Relaxed structures: I4/mmm La2BiO2(101) on F-43m CdS(111)A

4 cells of La2BiO2(101) on 8 of CdS(111)A, with [010] along [10-1]; the film is strained by +2.1% and −2.3% in the plane and −0.2% along its normal. The learned potential PET-MAD placed the film on the substrate, for up to three pairs of terminations. DFT then relaxed up to 6 Å on each side of the interface, with the rest of the substrate held and the rest of the film rigid, and the same atoms of each slab alone.

The interface (12 Bi, 56 Cd, 24 La, 24 O and 56 S atoms), relaxed in r2SCAN+rVV10:
172
Lattice="8.2902 0 0 0 14.359 0 0 0 48" pbc="T T F"
S 4.142 2.344 7.334
S 2.023 6.007 7.334
S 6.259 6.013 7.337
S 8.287 9.523 7.334
S 2.114 13.193 7.337
S 6.168 13.186 7.334
Cd 4.143 0.003 8.288
Cd 2.458 3.814 8.329
Cd 5.827 3.816 8.324
Cd 4.139 6.735 8.326
Cd 8.288 7.182 8.288
Cd 1.682 10.996 8.324
Cd 6.603 10.993 8.329
Cd 8.284 13.914 8.326
S 8.289 0.014 10.817
S 2.059 3.585 10.819
S 6.224 3.584 10.816
S 4.144 7.193 10.817
S 2.079 10.764 10.816
S 6.204 10.764 10.819
S 4.142 0 10.853
S 8.287 7.18 10.853
Cd 2.086 1.189 11.659
Cd 6.199 1.188 11.657
Cd 4.142 4.788 11.677
Cd 8.285 4.804 11.658
Cd 2.054 8.368 11.657
Cd 6.231 8.368 11.659
Cd 4.14 11.984 11.658
Cd 8.287 11.967 11.677
S 2.072 1.197 14.2
S 6.218 1.197 14.2
S 0 4.786 14.2
S 4.145 4.786 14.2
S 2.072 8.376 14.2
S 6.218 8.376 14.2
S 0 11.966 14.2
S 4.145 11.966 14.2
Cd 0 2.393 15.046
Cd 4.145 2.393 15.046
Cd 2.072 5.983 15.046
Cd 6.218 5.983 15.046
Cd 0 9.573 15.046
Cd 4.145 9.573 15.046
Cd 2.072 13.162 15.046
Cd 6.218 13.162 15.046
S 0 2.393 17.584
S 4.145 2.393 17.584
S 2.072 5.983 17.584
S 6.218 5.983 17.584
S 0 9.573 17.584
S 4.145 9.573 17.584
S 2.072 13.162 17.584
S 6.218 13.162 17.584
Cd 0 0 18.43
Cd 4.145 0 18.43
Cd 2.072 3.59 18.43
Cd 6.218 3.59 18.43
Cd 0 7.179 18.43
Cd 4.145 7.179 18.43
Cd 2.072 10.769 18.43
Cd 6.218 10.769 18.43
S 0 0 20.969
S 4.145 0 20.969
S 2.072 3.59 20.969
S 6.218 3.59 20.969
S 0 7.179 20.969
S 4.145 7.179 20.969
S 2.072 10.769 20.969
S 6.218 10.769 20.969
Cd 2.072 1.197 21.815
Cd 6.218 1.197 21.815
Cd 0 4.786 21.815
Cd 4.145 4.786 21.815
Cd 2.072 8.376 21.815
Cd 6.218 8.376 21.815
Cd 0 11.966 21.815
Cd 4.145 11.966 21.815
S 2.072 1.197 24.353
S 6.218 1.197 24.353
S 0 4.786 24.353
S 4.145 4.786 24.353
S 2.072 8.376 24.353
S 6.218 8.376 24.353
S 0 11.966 24.353
S 4.145 11.966 24.353
Cd 0.007 2.387 25.146
Cd 8.283 9.566 25.147
Cd 4.157 2.396 25.172
Cd 2.087 5.983 25.21
Cd 4.132 9.575 25.173
Cd 6.204 13.163 25.21
Cd 6.242 5.966 25.278
Cd 2.049 13.145 25.277
S 7.879 2.623 27.599
S 0.429 9.803 27.597
S 3.952 2.514 27.677
S 4.356 9.695 27.677
S 2.604 6.04 27.78
S 6.819 5.963 27.83
S 1.489 13.142 27.831
S 5.704 13.219 27.782
Cd 3.472 0.188 28.3
Cd 7.739 0.278 28.293
Cd 4.838 7.369 28.299
Cd 0.57 7.458 28.292
Cd 1.769 3.588 28.357
Cd 6.54 10.768 28.359
Cd 5.836 3.455 29.317
Cd 2.473 10.635 29.314
O 3.264 0.024 30.558
O 7.467 0.1 30.57
O 5.047 7.203 30.557
O 0.843 7.28 30.569
S 1.24 3.787 30.812
S 7.071 10.967 30.813
La 7.136 6.131 31.029
La 2.931 6.209 31.004
La 1.176 13.31 31.029
La 5.38 13.388 31.006
La 3.21 1.897 32.145
La 5.101 9.076 32.145
La 7.422 1.938 32.157
La 0.889 9.117 32.156
O 1.162 0.758 32.507
O 5.323 0.821 32.452
O 7.149 7.937 32.507
O 2.988 8 32.451
Bi 5.032 4.683 33.521
Bi 3.274 11.861 33.518
Bi 1.028 4.843 33.957
Bi 7.285 12.023 33.959
O 3.163 1.4 34.444
O 5.148 8.58 34.444
O 7.329 1.423 34.459
O 0.982 8.602 34.459
La 5.25 0.313 34.828
La 3.062 7.493 34.828
La 1.11 0.282 34.86
La 7.202 7.462 34.86
La 3.119 3.107 36.168
La 7.264 3.107 36.168
La 1.046 10.286 36.168
La 5.191 10.286 36.168
O 1.048 1.988 36.429
O 5.193 1.988 36.429
O 3.12 9.167 36.429
O 7.265 9.167 36.429
Bi 1.049 5.791 37.651
Bi 5.194 5.791 37.651
Bi 3.121 12.97 37.651
Bi 7.266 12.97 37.651
O 3.119 2.506 38.421
O 7.264 2.506 38.421
O 1.047 9.686 38.421
O 5.192 9.686 38.421
La 1.046 1.34 38.749
La 5.191 1.34 38.749
La 3.119 8.519 38.749
La 7.264 8.519 38.749
La 3.12 3.849 40.304
La 7.265 3.849 40.304
La 1.048 11.029 40.304
La 5.193 11.029 40.304
O 1.047 2.879 40.446
O 5.192 2.879 40.446
O 3.12 10.058 40.446
O 7.265 10.058 40.446
Bi 1.041 6.57 40.557
Bi 5.186 6.57 40.557
Bi 3.113 13.75 40.557
Bi 7.258 13.75 40.557

The strained slab of I4/mmm La2BiO2(101) alone (12 Bi, 24 La and 24 O atoms), relaxed in r2SCAN+rVV10:
60
Lattice="8.2902 0 0 0 14.359 0 0 0 23.04" pbc="T T F"
O 3.136 0.243 6.633
O 7.275 0.241 6.633
O 1.063 7.422 6.632
O 5.202 7.423 6.632
La 3.133 6.407 7.059
La 7.278 6.406 7.056
La 1.06 13.585 7.058
La 5.206 13.585 7.06
La 3.133 1.997 8.279
La 7.277 1.998 8.28
La 1.061 9.178 8.281
La 5.205 9.177 8.28
O 1.061 0.882 8.535
O 5.205 0.878 8.539
O 3.134 8.058 8.539
O 7.277 8.062 8.535
Bi 1.047 4.678 9.247
Bi 5.217 4.678 9.247
Bi 3.121 11.857 9.248
Bi 7.29 11.857 9.249
O 3.133 1.312 10.47
O 7.277 1.306 10.472
O 1.061 8.484 10.472
O 5.205 8.491 10.47
La 1.06 0.182 10.843
La 5.206 0.184 10.846
La 3.132 7.363 10.846
La 7.279 7.361 10.842
La 3.132 3.114 12.056
La 7.277 3.114 12.056
La 1.059 10.293 12.056
La 5.204 10.293 12.056
O 1.061 1.995 12.317
O 5.206 1.995 12.317
O 3.133 9.174 12.317
O 7.278 9.174 12.317
Bi 1.062 5.798 13.538
Bi 5.207 5.798 13.538
Bi 3.134 12.977 13.538
Bi 7.279 12.977 13.538
O 3.132 2.513 14.308
O 7.277 2.513 14.308
O 1.06 9.693 14.308
O 5.205 9.693 14.308
La 1.059 1.347 14.637
La 5.204 1.347 14.637
La 3.132 8.526 14.637
La 7.277 8.526 14.637
La 3.133 3.856 16.192
La 7.278 3.856 16.192
La 1.06 11.036 16.192
La 5.206 11.036 16.192
O 1.06 2.886 16.333
O 5.205 2.886 16.333
O 3.133 10.065 16.333
O 7.278 10.065 16.333
Bi 1.054 6.577 16.445
Bi 5.199 6.577 16.445
Bi 3.126 13.757 16.445
Bi 7.271 13.757 16.445

The interface (12 Bi, 56 Cd, 24 La, 24 O and 56 S atoms), relaxed in r2SCAN+rVV10:
172
Lattice="8.2902 0 0 0 14.359 0 0 0 48" pbc="T T F"
Cd 2.065 1.183 7.224
Cd 6.21 8.363 7.224
S 2.071 5.982 8.035
S 6.216 13.162 8.035
S 0.082 2.341 8.207
S 4.054 2.338 8.193
S 6.216 6.072 8.211
S 4.227 9.521 8.207
S 8.2 9.517 8.193
S 2.071 13.251 8.211
Cd 6.213 3.579 8.84
Cd 2.067 10.758 8.84
Cd 2.073 3.782 9.143
Cd 0.167 7.077 9.15
Cd 6.218 10.962 9.143
Cd 4.312 14.257 9.15
Cd 3.974 7.077 9.153
Cd 8.12 14.256 9.153
S 6.217 3.59 11.454
S 2.072 10.769 11.454
S 2.073 3.593 11.653
S 0.003 7.178 11.657
S 4.143 7.176 11.659
S 6.218 10.773 11.653
S 4.148 14.357 11.657
S 8.288 14.356 11.659
Cd 2.072 1.197 12.436
Cd 6.218 1.197 12.436
Cd 0 4.786 12.436
Cd 4.145 4.786 12.436
Cd 2.072 8.376 12.436
Cd 6.218 8.376 12.436
Cd 0 11.966 12.436
Cd 4.145 11.966 12.436
S 2.072 1.197 14.974
S 6.218 1.197 14.974
S 0 4.786 14.974
S 4.145 4.786 14.974
S 2.072 8.376 14.974
S 6.218 8.376 14.974
S 0 11.966 14.974
S 4.145 11.966 14.974
Cd 0 2.393 15.82
Cd 4.145 2.393 15.82
Cd 2.072 5.983 15.82
Cd 6.218 5.983 15.82
Cd 0 9.573 15.82
Cd 4.145 9.573 15.82
Cd 2.072 13.162 15.82
Cd 6.218 13.162 15.82
S 0 2.393 18.358
S 4.145 2.393 18.358
S 2.072 5.983 18.358
S 6.218 5.983 18.358
S 0 9.573 18.358
S 4.145 9.573 18.358
S 2.072 13.162 18.358
S 6.218 13.162 18.358
Cd 0 0 19.204
Cd 4.145 0 19.204
Cd 2.072 3.59 19.204
Cd 6.218 3.59 19.204
Cd 0 7.179 19.204
Cd 4.145 7.179 19.204
Cd 2.072 10.769 19.204
Cd 6.218 10.769 19.204
S 0 0 21.743
S 4.145 0 21.743
S 2.072 3.59 21.743
S 6.218 3.59 21.743
S 0 7.179 21.743
S 4.145 7.179 21.743
S 2.072 10.769 21.743
S 6.218 10.769 21.743
Cd 2.072 1.197 22.589
Cd 6.218 1.197 22.589
Cd 0 4.786 22.589
Cd 4.145 4.786 22.589
Cd 2.072 8.376 22.589
Cd 6.218 8.376 22.589
Cd 0 11.966 22.589
Cd 4.145 11.966 22.589
S 1.854 1.137 25.104
S 6.062 1.145 25.088
S 4.119 4.763 25.145
S 2.295 8.317 25.103
S 6.376 8.324 25.087
S 0.028 11.942 25.145
S 8.287 4.887 25.181
S 4.152 12.067 25.182
Cd 3.953 2.333 25.775
Cd 8.095 2.449 25.834
Cd 0.195 9.512 25.775
Cd 4.344 9.628 25.834
Cd 2.136 5.991 26.144
Cd 6.132 5.985 26.063
Cd 2.013 13.17 26.143
Cd 6.307 13.165 26.064
S 3.62 2.215 28.316
S 7.639 2.308 28.307
S 0.532 9.394 28.316
S 4.804 9.488 28.307
S 5.804 6.193 28.638
Cd 8.125 6.9 28.59
S 6.636 13.374 28.639
Cd 4.314 14.079 28.588
S 2.096 5.956 28.73
S 2.054 13.134 28.73
Cd 1.401 3.57 28.817
Cd 5.62 3.719 28.844
Cd 2.751 10.748 28.817
Cd 6.823 10.899 28.844
O 1.186 3.018 30.97
O 5.317 3.041 30.958
O 2.967 10.198 30.97
O 7.127 10.221 30.958
La 7.376 1.917 31.336
La 5.068 9.096 31.336
La 3.216 1.947 31.411
La 0.937 9.127 31.411
La 1.117 4.819 32.574
La 5.272 4.817 32.571
La 3.036 11.998 32.574
La 7.172 11.997 32.571
O 3.195 3.691 32.819
O 7.344 3.671 32.791
O 0.959 10.871 32.82
O 5.1 10.85 32.792
Bi 1.051 0.309 33.647
Bi 5.206 0.291 33.586
Bi 3.102 7.489 33.647
Bi 7.239 7.47 33.586
O 1.078 4.136 34.748
O 5.227 4.13 34.747
O 3.076 11.316 34.748
O 7.217 11.309 34.747
La 3.15 3.004 35.141
La 7.299 3.002 35.121
La 1.004 10.183 35.141
La 5.145 10.181 35.121
La 1.04 5.925 36.355
La 5.185 5.925 36.355
La 3.112 13.104 36.355
La 7.257 13.104 36.355
O 3.114 4.806 36.616
O 7.259 4.806 36.616
O 1.041 11.986 36.616
O 5.186 11.986 36.616
Bi 1.042 1.43 37.838
Bi 5.187 1.43 37.838
Bi 3.114 8.609 37.838
Bi 7.26 8.609 37.838
O 1.04 5.325 38.608
O 5.185 5.325 38.608
O 3.112 12.504 38.608
O 7.258 12.504 38.608
La 3.112 4.158 38.937
La 7.257 4.158 38.937
La 1.04 11.338 38.937
La 5.185 11.338 38.937
La 1.041 6.668 40.491
La 5.186 6.668 40.491
La 3.113 13.847 40.491
La 7.258 13.847 40.491
O 3.113 5.697 40.633
O 7.258 5.697 40.633
O 1.04 12.876 40.633
O 5.186 12.876 40.633
Bi 1.034 2.209 40.744
Bi 5.179 2.209 40.744
Bi 3.107 9.388 40.744
Bi 7.252 9.388 40.744

The interface (12 Bi, 56 Cd, 24 La, 24 O and 56 S atoms), relaxed in r2SCAN+rVV10:
172
Lattice="8.2902 0 0 0 14.359 0 0 0 48" pbc="T T F"
Cd 2.065 1.183 6.959
Cd 6.21 8.363 6.959
S 2.071 5.982 7.77
S 6.216 13.162 7.77
S 0.082 2.341 7.942
S 4.054 2.338 7.928
S 6.216 6.072 7.946
S 4.227 9.521 7.942
S 8.2 9.517 7.928
S 2.071 13.251 7.946
Cd 6.213 3.579 8.574
Cd 2.067 10.758 8.574
Cd 2.073 3.782 8.877
Cd 0.167 7.077 8.885
Cd 3.974 7.077 8.887
Cd 6.218 10.962 8.877
Cd 4.312 14.257 8.885
Cd 8.12 14.256 8.887
S 6.217 3.59 11.188
S 2.072 10.769 11.188
S 2.073 3.593 11.388
S 0.003 7.178 11.392
S 4.143 7.176 11.394
S 6.218 10.773 11.388
S 4.148 14.357 11.392
S 8.288 14.356 11.394
Cd 2.072 1.197 12.17
Cd 6.218 1.197 12.17
Cd 0 4.786 12.17
Cd 4.145 4.786 12.17
Cd 2.072 8.376 12.17
Cd 6.218 8.376 12.17
Cd 0 11.966 12.17
Cd 4.145 11.966 12.17
S 2.072 1.197 14.709
S 6.218 1.197 14.709
S 0 4.786 14.709
S 4.145 4.786 14.709
S 2.072 8.376 14.709
S 6.218 8.376 14.709
S 0 11.966 14.709
S 4.145 11.966 14.709
Cd 0 2.393 15.555
Cd 4.145 2.393 15.555
Cd 2.072 5.983 15.555
Cd 6.218 5.983 15.555
Cd 0 9.573 15.555
Cd 4.145 9.573 15.555
Cd 2.072 13.162 15.555
Cd 6.218 13.162 15.555
S 0 2.393 18.093
S 4.145 2.393 18.093
S 2.072 5.983 18.093
S 6.218 5.983 18.093
S 0 9.573 18.093
S 4.145 9.573 18.093
S 2.072 13.162 18.093
S 6.218 13.162 18.093
Cd 0 0 18.939
Cd 4.145 0 18.939
Cd 2.072 3.59 18.939
Cd 6.218 3.59 18.939
Cd 0 7.179 18.939
Cd 4.145 7.179 18.939
Cd 2.072 10.769 18.939
Cd 6.218 10.769 18.939
S 0 0 21.477
S 4.145 0 21.477
S 2.072 3.59 21.477
S 6.218 3.59 21.477
S 0 7.179 21.477
S 4.145 7.179 21.477
S 2.072 10.769 21.477
S 6.218 10.769 21.477
Cd 2.072 1.197 22.324
Cd 6.218 1.197 22.324
Cd 0 4.786 22.324
Cd 4.145 4.786 22.324
Cd 2.072 8.376 22.324
Cd 6.218 8.376 22.324
Cd 0 11.966 22.324
Cd 4.145 11.966 22.324
S 6.105 1.245 24.838
S 4.035 4.842 24.837
S 6.33 8.425 24.838
S 0.11 12.021 24.837
S 1.972 1.131 24.868
S 0 4.718 24.886
S 2.172 8.31 24.868
S 4.145 11.897 24.886
Cd 6.197 5.984 25.48
Cd 6.238 13.163 25.482
Cd 3.989 2.44 25.595
Cd 0.156 9.62 25.596
Cd 8.216 2.311 25.793
Cd 4.219 9.491 25.793
Cd 2.001 5.978 25.906
Cd 2.143 13.157 25.906
S 5.775 6.162 27.984
S 6.657 13.342 27.986
S 3.867 2.578 28.135
S 0.277 9.758 28.137
S 7.965 2.162 28.324
S 4.468 9.341 28.325
S 1.695 6.016 28.423
S 2.448 13.194 28.422
Cd 6.071 3.766 28.472
Cd 6.364 10.945 28.476
Cd 4.573 0.224 28.578
Cd 7.858 7.404 28.578
Cd 1.587 3.537 29.159
Cd 2.558 10.716 29.166
La 5.065 7.089 30.708
La 7.359 14.264 30.713
O 5.039 0.441 30.936
O 7.387 7.62 30.936
O 1.15 0.618 31.166
O 2.983 7.798 31.165
Bi 7.143 3.949 31.348
Bi 5.282 11.13 31.348
Bi 3.522 4.082 31.416
La 1.135 6.505 31.374
Bi 0.617 11.26 31.417
La 3 13.686 31.372
La 5.202 1.716 32.966
La 1.067 1.921 33.005
La 7.222 8.895 32.966
La 3.067 9.101 33.005
O 7.285 0.65 33.14
O 5.139 7.831 33.139
O 3.106 0.635 33.294
O 1.028 7.814 33.294
Bi 7.224 4.581 34.245
Bi 5.199 11.761 34.246
Bi 3.069 4.584 34.31
Bi 1.066 11.763 34.312
O 5.189 1.145 35.276
O 1.039 1.169 35.267
O 3.094 8.349 35.267
O 7.234 8.324 35.276
La 7.277 0.039 35.469
La 5.146 7.219 35.468
La 3.11 0.021 35.567
La 1.024 7.2 35.568
La 1.03 2.929 36.763
La 5.175 2.929 36.763
La 3.103 10.109 36.763
La 7.248 10.109 36.763
O 3.103 1.803 37.167
O 7.248 1.803 37.167
O 1.03 8.982 37.167
O 5.175 8.982 37.167
Bi 3.1 5.703 38.489
Bi 7.245 5.703 38.489
Bi 1.028 12.882 38.489
Bi 5.173 12.882 38.489
O 1.028 2.297 39.113
O 5.174 2.297 39.113
O 3.101 9.477 39.113
O 7.246 9.477 39.113
La 3.103 1.18 39.371
La 7.248 1.18 39.371
La 1.03 8.359 39.371
La 5.175 8.359 39.371
La 1.028 3.902 40.636
La 5.173 3.902 40.636
La 3.101 11.081 40.636
La 7.246 11.081 40.636
O 3.102 2.902 41.046
O 7.247 2.902 41.046
O 1.03 10.081 41.046
O 5.175 10.081 41.046

The strained slab of I4/mmm La2BiO2(101) alone (12 Bi, 24 La and 24 O atoms), relaxed in r2SCAN+rVV10:
60
Lattice="8.2902 0 0 0 14.359 0 0 0 23.04" pbc="T T F"
Bi 3.106 3.657 6.585
Bi 7.24 3.657 6.584
Bi 1.025 10.837 6.585
Bi 5.178 10.836 6.585
O 1.028 0.185 6.705
O 5.171 0.184 6.705
O 3.1 7.364 6.705
O 7.248 7.363 6.706
La 1.029 6.399 6.866
La 5.174 6.406 6.859
La 3.1 13.58 6.864
La 7.245 13.585 6.859
La 1.028 1.693 8.439
La 5.172 1.692 8.44
La 3.1 8.872 8.439
La 7.246 8.872 8.44
O 3.1 0.514 8.766
O 7.245 0.513 8.765
O 1.028 7.694 8.767
O 5.173 7.693 8.765
Bi 3.097 4.479 9.456
Bi 7.249 4.479 9.455
Bi 1.031 11.658 9.457
Bi 5.171 11.658 9.456
O 1.028 1.067 10.744
O 5.173 1.067 10.745
O 3.101 8.247 10.744
O 7.245 8.246 10.745
La 1.028 7.107 11.034
La 5.173 7.106 11.033
La 3.099 14.286 11.034
La 7.246 14.285 11.033
La 1.028 2.897 12.163
La 5.173 2.897 12.163
La 3.1 10.076 12.163
La 7.245 10.076 12.163
O 3.1 1.77 12.567
O 7.245 1.77 12.567
O 1.028 8.95 12.567
O 5.173 8.95 12.567
Bi 3.098 5.67 13.889
Bi 7.243 5.67 13.889
Bi 1.025 12.849 13.889
Bi 5.17 12.849 13.889
O 1.026 2.264 14.513
O 5.171 2.264 14.513
O 3.099 9.444 14.513
O 7.244 9.444 14.513
La 3.1 1.147 14.771
La 7.245 1.147 14.771
La 1.028 8.326 14.771
La 5.173 8.326 14.771
La 1.026 3.869 16.036
La 5.171 3.869 16.036
La 3.098 11.048 16.036
La 7.243 11.048 16.036
O 3.099 2.869 16.446
O 7.245 2.869 16.446
O 1.027 10.048 16.446
O 5.172 10.048 16.446
